Relaxed structures: F-43m BAs(111)A on F-43m BeS(111)B

4 cells of BAs(111)A on 4 of BeS(111)B, with [1-10] along [10-1]; the film is strained by +1.8% and +1.8% in the plane and −0.3% along its normal. The learned potential PET-MAD placed the film on the substrate, for up to three pairs of terminations. DFT then relaxed up to 6 Å on each side of the interface, with the rest of the substrate held and the rest of the film rigid, and the same atoms of each slab alone.

The interface (32 As, 32 B, 32 Be and 32 S atoms), relaxed in r2SCAN+rVV10:
128
Lattice="6.8798 0 0 -3.4399 5.9581 0 0 0 56" pbc="T T F"
Be 1.721 1.104 6.664
S -0.061 1.952 6.749
S 3.503 1.951 6.748
Be 0.097 3.919 6.663
Be 3.347 3.92 6.664
S 1.722 5.04 6.749
S -1.717 4.966 6.769
Be -0.001 1.982 8.851
Be 3.446 1.982 8.85
Be -1.718 4.963 8.94
Be 1.723 4.965 8.85
S -0.001 0.001 9.584
S 3.446 0 9.584
S 1.723 2.977 9.59
S 5.162 2.973 9.585
Be 0 0 11.684
Be 3.44 0 11.684
Be -1.72 2.979 11.684
Be 1.72 2.979 11.684
S 1.72 0.993 12.386
S 5.16 0.993 12.386
S 0 3.972 12.386
S 3.44 3.972 12.386
Be 1.72 0.993 14.492
Be 5.16 0.993 14.492
Be 0 3.972 14.492
Be 3.44 3.972 14.492
S 0 1.986 15.194
S 3.44 1.986 15.194
S -1.72 4.965 15.194
S 1.72 4.965 15.194
Be 0 1.986 17.301
Be 3.44 1.986 17.301
Be -1.72 4.965 17.301
Be 1.72 4.965 17.301
S 0 0 18.003
S 3.44 0 18.003
S -1.72 2.979 18.003
S 1.72 2.979 18.003
Be 0 0 20.109
Be 3.44 0 20.109
Be -1.72 2.979 20.109
Be 1.72 2.979 20.109
S 1.72 0.993 20.812
S 5.16 0.993 20.812
S 0 3.972 20.812
S 3.44 3.972 20.812
Be 1.718 0.994 22.919
Be 5.158 0.994 22.897
Be -0.002 3.973 22.919
Be 3.438 3.973 22.919
S -0.016 1.979 23.605
S 3.451 1.979 23.605
S -1.722 4.966 23.636
S 1.717 4.981 23.605
Be -0.003 1.988 25.706
Be 3.435 1.988 25.706
Be -1.724 4.966 25.744
Be 1.716 4.965 25.706
S 1.715 2.98 26.279
S 3.435 0.001 26.446
S 6.875 0.002 26.447
S 5.155 2.981 26.447
Be 1.715 2.981 28.343
B -1.725 3.01 28.44
B -3.42 5.945 28.44
B -0.031 5.945 28.439
As 1.714 0.977 29.081
As 5.154 0.995 29.079
As -0.021 3.983 29.081
As 3.45 3.983 29.082
B 1.714 0.977 31.149
B -0.021 3.983 31.15
B 5.155 0.995 31.151
B 3.45 3.983 31.15
As -0.003 1.99 31.821
As 3.431 1.989 31.821
As -1.725 4.967 31.847
As 1.714 4.964 31.821
B -0.005 1.988 33.895
B 3.434 1.988 33.895
B -1.725 4.967 33.895
B 1.714 4.967 33.895
As 3.434 0.002 34.574
As 6.874 0.002 34.574
As 1.714 2.981 34.574
As 5.154 2.981 34.574
B 3.434 0.002 36.648
B 6.874 0.002 36.648
B 1.714 2.981 36.648
B 5.154 2.981 36.648
As 1.714 0.995 37.326
As 5.154 0.995 37.326
As -0.006 3.974 37.326
As 3.434 3.974 37.326
B 1.714 0.995 39.401
B 5.154 0.995 39.401
B -0.005 3.974 39.401
B 3.434 3.974 39.401
As -0.006 1.988 40.079
As 3.434 1.988 40.079
As -1.726 4.967 40.079
As 1.714 4.967 40.079
B -0.005 1.988 42.153
B 3.434 1.988 42.153
B -1.725 4.967 42.153
B 1.714 4.967 42.153
As 3.434 0.002 42.831
As 6.874 0.002 42.831
As 1.714 2.981 42.831
As 5.154 2.981 42.831
B 3.441 0.006 44.909
B 6.866 0.006 44.908
B 1.713 2.981 44.88
B 5.154 2.972 44.908
As 1.714 0.989 45.531
As -0.013 3.98 45.531
As 3.44 3.979 45.53
As 5.154 0.996 45.699
B 1.716 0.922 47.557
B -0.072 4.012 47.556
B 3.497 4.013 47.555
B 5.155 0.998 48.023
As 0.132 2.07 48.356
As 3.294 2.072 48.358
As 1.715 4.812 48.355
As -1.726 4.969 48.449
B 1.712 2.983 49.378

The strained slab of F-43m BAs(111)A alone (32 As and 32 B atoms), relaxed in r2SCAN+rVV10:
64
Lattice="6.8798 0 0 -3.4399 5.9581 0 0 0 33.6" pbc="T T F"
As 1.709 1.113 6.644
B -1.731 3.082 6.578
As 0.092 3.914 6.643
As 3.326 3.913 6.644
B -3.366 5.909 6.578
B -0.099 5.909 6.579
As 5.147 0.995 6.786
B 1.707 0.999 8.812
B -0.007 3.969 8.811
B 3.422 3.969 8.812
B 5.147 0.993 8.904
As -0.003 1.991 9.507
As 3.418 1.992 9.507
As -1.732 4.965 9.491
As 1.707 4.955 9.507
B -0.013 1.985 11.577
B 3.426 1.985 11.577
B -1.733 4.964 11.577
B 1.707 4.964 11.577
As 1.706 2.978 12.255
As 5.146 2.978 12.255
As -0.014 5.957 12.255
As 3.426 5.957 12.255
B 1.707 2.978 14.329
B 5.146 2.978 14.329
B -0.013 5.957 14.329
B 3.426 5.957 14.329
As 1.706 0.992 15.007
As 5.146 0.992 15.007
As -0.014 3.971 15.007
As 3.426 3.971 15.007
B 1.707 0.992 17.082
B 5.146 0.992 17.082
B -0.013 3.971 17.082
B 3.426 3.971 17.082
As -0.014 1.985 17.76
As 3.426 1.985 17.76
As -1.734 4.964 17.76
As 1.706 4.964 17.76
B -0.013 1.985 19.834
B 3.426 1.985 19.834
B -1.733 4.964 19.834
B 1.707 4.964 19.834
As 1.706 2.978 20.512
As 5.146 2.978 20.512
As -0.014 5.957 20.512
As 3.426 5.957 20.512
B 3.433 0.003 22.59
B 6.858 0.003 22.59
B 1.706 2.978 22.561
B 5.146 2.969 22.589
As 1.706 0.986 23.212
As -0.021 3.977 23.212
As 3.432 3.977 23.212
As 5.146 0.993 23.381
B 1.708 0.919 25.238
B -0.08 4.009 25.237
B 3.49 4.011 25.236
B 5.147 0.995 25.704
As 0.125 2.067 26.037
As 3.286 2.069 26.039
As 1.707 4.809 26.036
As -1.734 4.967 26.13
B 1.704 2.981 27.059

The interface (32 As, 32 B, 32 Be and 32 S atoms), relaxed in r2SCAN+rVV10:
128
Lattice="6.8798 0 0 -3.4399 5.9581 0 0 0 60.48" pbc="T T F"
S 3.459 2.033 7.88
Be 3.447 1.997 9.754
Be 0.004 2.036 10.48
Be -1.67 4.938 10.482
Be 1.678 4.935 10.48
S -3.435 5.955 10.694
S 3.445 0.038 10.751
S 1.755 2.959 10.765
S 5.135 2.96 10.763
Be -1.714 2.978 12.914
Be 1.723 2.978 12.914
Be -3.437 5.956 12.932
Be 0.004 5.957 12.909
S 1.722 0.99 13.571
S 5.165 0.99 13.571
S 0.005 3.972 13.583
S 3.444 3.972 13.573
Be 1.72 0.993 15.698
Be 5.16 0.993 15.698
Be 0 3.972 15.698
Be 3.44 3.972 15.698
S 0 1.986 16.4
S 3.44 1.986 16.4
S -1.72 4.965 16.4
S 1.72 4.965 16.4
Be 0 1.986 18.506
Be 3.44 1.986 18.506
Be -1.72 4.965 18.506
Be 1.72 4.965 18.506
S 0 0 19.208
S 3.44 0 19.208
S -1.72 2.979 19.208
S 1.72 2.979 19.208
Be 0 0 21.315
Be 3.44 0 21.315
Be -1.72 2.979 21.315
Be 1.72 2.979 21.315
S 1.72 0.993 22.017
S 5.16 0.993 22.017
S 0 3.972 22.017
S 3.44 3.972 22.017
Be 1.72 0.993 24.123
Be 5.16 0.993 24.123
Be 0 3.972 24.123
Be 3.44 3.972 24.123
S 0 1.986 24.826
S 3.44 1.986 24.826
S -1.72 4.965 24.826
S 1.72 4.965 24.826
Be -0.001 1.994 26.946
Be 3.438 1.987 26.912
Be -1.715 4.962 26.946
Be 1.713 4.962 26.945
S 3.438 0.02 27.618
S 6.878 0.001 27.648
S 1.735 2.97 27.619
S 5.142 2.97 27.619
Be 3.437 0.022 29.726
Be 6.877 0.001 29.748
Be 1.735 2.97 29.726
Be 5.138 2.97 29.726
S 1.723 0.998 30.444
S 5.15 0.998 30.443
As -0.003 3.973 30.412
S 3.437 3.966 30.444
B 1.712 0.992 32.397
B 5.16 0.992 32.397
B -0.004 3.973 32.442
B 3.436 3.978 32.397
As -0.004 1.993 33.096
As 3.436 1.987 33.074
As -1.719 4.963 33.096
As 1.711 4.964 33.096
B 3.435 1.988 35.15
B -0.004 1.974 35.161
B -1.736 4.973 35.161
B 1.727 4.973 35.16
As 3.435 0.001 35.832
As 1.715 2.981 35.832
As 5.156 2.981 35.832
As 6.875 0.002 35.85
B 3.435 0.002 37.906
B 6.875 0.002 37.906
B 1.715 2.981 37.906
B 5.155 2.981 37.906
As 1.715 0.995 38.584
As 5.155 0.995 38.584
As -0.005 3.974 38.584
As 3.435 3.974 38.584
B 1.715 0.995 40.658
B 5.155 0.995 40.658
B -0.005 3.974 40.658
B 3.435 3.974 40.658
As -0.005 1.988 41.336
As 3.435 1.988 41.336
As -1.725 4.967 41.336
As 1.715 4.967 41.336
B -0.005 1.988 43.411
B 3.435 1.988 43.411
B -1.725 4.967 43.411
B 1.715 4.967 43.411
As 3.435 0.002 44.089
As 6.875 0.002 44.089
As 1.715 2.981 44.089
As 5.155 2.981 44.089
B 3.435 0.002 46.163
B 6.875 0.002 46.163
B 1.715 2.981 46.163
B 5.155 2.981 46.163
As 1.715 0.995 46.841
As 5.155 0.995 46.841
As -0.005 3.974 46.841
As 3.435 3.974 46.841
B -0.005 3.972 48.81
B 1.719 0.997 48.96
B 5.15 0.997 48.96
B 3.434 3.969 48.959
As -0.006 2.033 49.604
As 3.433 1.99 49.627
As -1.687 4.946 49.602
As 1.676 4.947 49.606
B -0.007 2.887 51.49
B -0.947 4.519 51.489
B 0.935 4.52 51.492
B 3.431 1.989 51.671
As 3.431 0.037 52.639
As 1.74 2.968 52.636
As 5.123 2.967 52.634

The strained slab of F-43m BAs(111)A alone (32 As and 32 B atoms), relaxed in r2SCAN+rVV10:
64
Lattice="6.8798 0 0 -3.4399 5.9581 0 0 0 35.84" pbc="T T F"
As -0.008 1.985 7.01
B 1.492 1.118 8.539
B 5.368 1.117 8.538
B -0.009 3.721 8.539
B 3.43 3.971 8.875
As 3.43 1.968 9.06
As -1.715 4.973 9.06
As 1.696 4.973 9.06
As -0.011 1.986 9.636
B 3.429 1.983 11.262
B -1.729 4.965 11.263
B 1.707 4.966 11.262
B -0.01 1.986 11.585
As 1.732 2.992 12.021
As 5.126 2.991 12.021
As 3.429 5.932 12.021
As -0.011 5.957 11.95
B 1.708 2.978 14.083
B 5.148 2.978 14.083
B -0.012 5.957 14.083
B 3.428 5.957 14.083
As 1.707 0.992 14.761
As 5.147 0.992 14.761
As -0.013 3.971 14.761
As 3.427 3.971 14.761
B 1.708 0.992 16.835
B 5.148 0.992 16.835
B -0.012 3.971 16.835
B 3.428 3.971 16.835
As -0.013 1.985 17.513
As 3.427 1.985 17.513
As -1.733 4.964 17.513
As 1.707 4.964 17.513
B -0.012 1.985 19.588
B 3.428 1.985 19.588
B -1.732 4.964 19.588
B 1.708 4.964 19.588
As 1.707 2.978 20.266
As 5.147 2.978 20.266
As -0.013 5.957 20.266
As 3.427 5.957 20.266
B 1.708 2.978 22.34
B 5.148 2.978 22.34
B -0.012 5.957 22.34
B 3.428 5.957 22.34
As 1.707 0.992 23.018
As 5.147 0.992 23.018
As -0.013 3.971 23.018
As 3.427 3.971 23.018
B -0.012 3.969 24.987
B 1.711 0.994 25.137
B 5.142 0.994 25.137
B 3.427 3.966 25.136
As -0.013 2.03 25.781
As 3.425 1.987 25.804
As -1.694 4.943 25.779
As 1.669 4.944 25.783
B -0.014 2.884 27.667
B -0.955 4.516 27.666
B 0.927 4.517 27.67
B 3.423 1.986 27.848
As 3.423 0.034 28.816
As 1.732 2.965 28.813
As 5.116 2.965 28.811
